Relaxed crystal structures

ScNiBe2 (R-3m), relaxed in r2SCAN:
{"group": "R-3m", "cell": {"a": 4.725, "c": 22.324}, "sites": [["Sc", "3a", 0, 0, 0], ["Sc", "6c", 0, 0, 0.1459], ["Ni", "3b", 0, 0, 0.5], ["Ni", "6c", 0, 0, 0.3305], ["Be", "18h", 0.492, 0.508, 0.0796]]}

ScIrZnGa (F-43m), relaxed in r2SCAN:
{"group": "F-43m", "cell": {"a": 6.282}, "sites": [["Sc", "4a", 0, 0, 0], ["Ga", "4b", 0.5, 0.5, 0.5], ["Ir", "4c", 0.25, 0.25, 0.25], ["Zn", "4d", 0.75, 0.75, 0.75]]}

Sc3Ru4Zn5 (P-3m1), relaxed in r2SCAN:
{"group": "P-3m1", "cell": {"a": 4.409, "c": 10.813}, "sites": [["Sc", "1a", 0, 0, 0], ["Sc", "2d", "1/3", "2/3", 0.3459], ["Ru", "2d", "1/3", "2/3", 0.836], ["Ru", "2d", "1/3", "2/3", 0.5998], ["Zn", "2d", "1/3", "2/3", 0.0878], ["Zn", "2c", 0, 0, 0.2516], ["Zn", "1b", 0, 0, 0.5]]}

Sc3Rh4Zn5 (P-3m1), relaxed in r2SCAN:
{"group": "P-3m1", "cell": {"a": 4.37, "c": 10.987}, "sites": [["Sc", "1a", 0, 0, 0], ["Sc", "2d", "1/3", "2/3", 0.3424], ["Rh", "2d", "1/3", "2/3", 0.8421], ["Rh", "2d", "1/3", "2/3", 0.5841], ["Zn", "2d", "1/3", "2/3", 0.089], ["Zn", "2c", 0, 0, 0.2481], ["Zn", "1b", 0, 0, 0.5]]}

ScIrZnGa (Pmn21), relaxed in r2SCAN:
{"group": "Pmn2_1", "cell": {"a": 4.473, "b": 4.606, "c": 5.921}, "sites": [["Sc", "2a", 0, 0.1695, 0.25], ["Ir", "2a", 0, 0.2092, 0.751], ["Ga", "2a", 0, 0.6874, 0.5052], ["Zn", "2a", 0, 0.6902, 0.9958]]}

ScPdBe2 (Fm-3m), relaxed in r2SCAN:
{"group": "Fm-3m", "cell": {"a": 5.888}, "sites": [["Sc", "4a", 0, 0, 0], ["Pd", "4b", 0.5, 0.5, 0.5], ["Be", "8c", 0.25, 0.25, 0.25]]}

ScNiCuGa (F-43m), relaxed in r2SCAN:
{"group": "F-43m", "cell": {"a": 6.062}, "sites": [["Sc", "4a", 0, 0, 0], ["Ga", "4b", 0.5, 0.5, 0.5], ["Ni", "4c", 0.25, 0.25, 0.25], ["Cu", "4d", 0.75, 0.75, 0.75]]}

ScRhZnAl (F-43m), relaxed in r2SCAN:
{"group": "F-43m", "cell": {"a": 6.249}, "sites": [["Sc", "4a", 0, 0, 0], ["Rh", "4b", 0.5, 0.5, 0.5], ["Al", "4c", 0.25, 0.25, 0.25], ["Zn", "4d", 0.75, 0.75, 0.75]]}

ScPtZn2 (P4/mmm), relaxed in r2SCAN:
{"group": "P4/mmm", "cell": {"a": 3.842, "c": 4.337}, "sites": [["Sc", "1a", 0, 0, 0], ["Pt", "1c", 0.5, 0.5, 0], ["Zn", "2e", 0, 0.5, 0.5]]}

ScNiCuGa (F-43m), relaxed in revTPSS:
{"group": "F-43m", "cell": {"a": 6.032}, "sites": [["Sc", "4a", 0, 0, 0], ["Ga", "4b", 0.5, 0.5, 0.5], ["Ni", "4c", 0.25, 0.25, 0.25], ["Cu", "4d", 0.75, 0.75, 0.75]]}

ScPdAuGa (F-43m), relaxed in revTPSS:
{"group": "F-43m", "cell": {"a": 6.412}, "sites": [["Sc", "4a", 0, 0, 0], ["Ga", "4b", 0.5, 0.5, 0.5], ["Pd", "4c", 0.25, 0.25, 0.25], ["Au", "4d", 0.75, 0.75, 0.75]]}

ScRuGa2 (Fm-3m), relaxed in r2SCAN:
{"group": "Fm-3m", "cell": {"a": 6.252}, "sites": [["Sc", "4a", 0, 0, 0], ["Ru", "4b", 0.5, 0.5, 0.5], ["Ga", "8c", 0.25, 0.25, 0.25]]}

ScNiCuAl (F-43m), relaxed in r2SCAN:
{"group": "F-43m", "cell": {"a": 6.086}, "sites": [["Sc", "4a", 0, 0, 0], ["Al", "4b", 0.5, 0.5, 0.5], ["Ni", "4c", 0.25, 0.25, 0.25], ["Cu", "4d", 0.75, 0.75, 0.75]]}
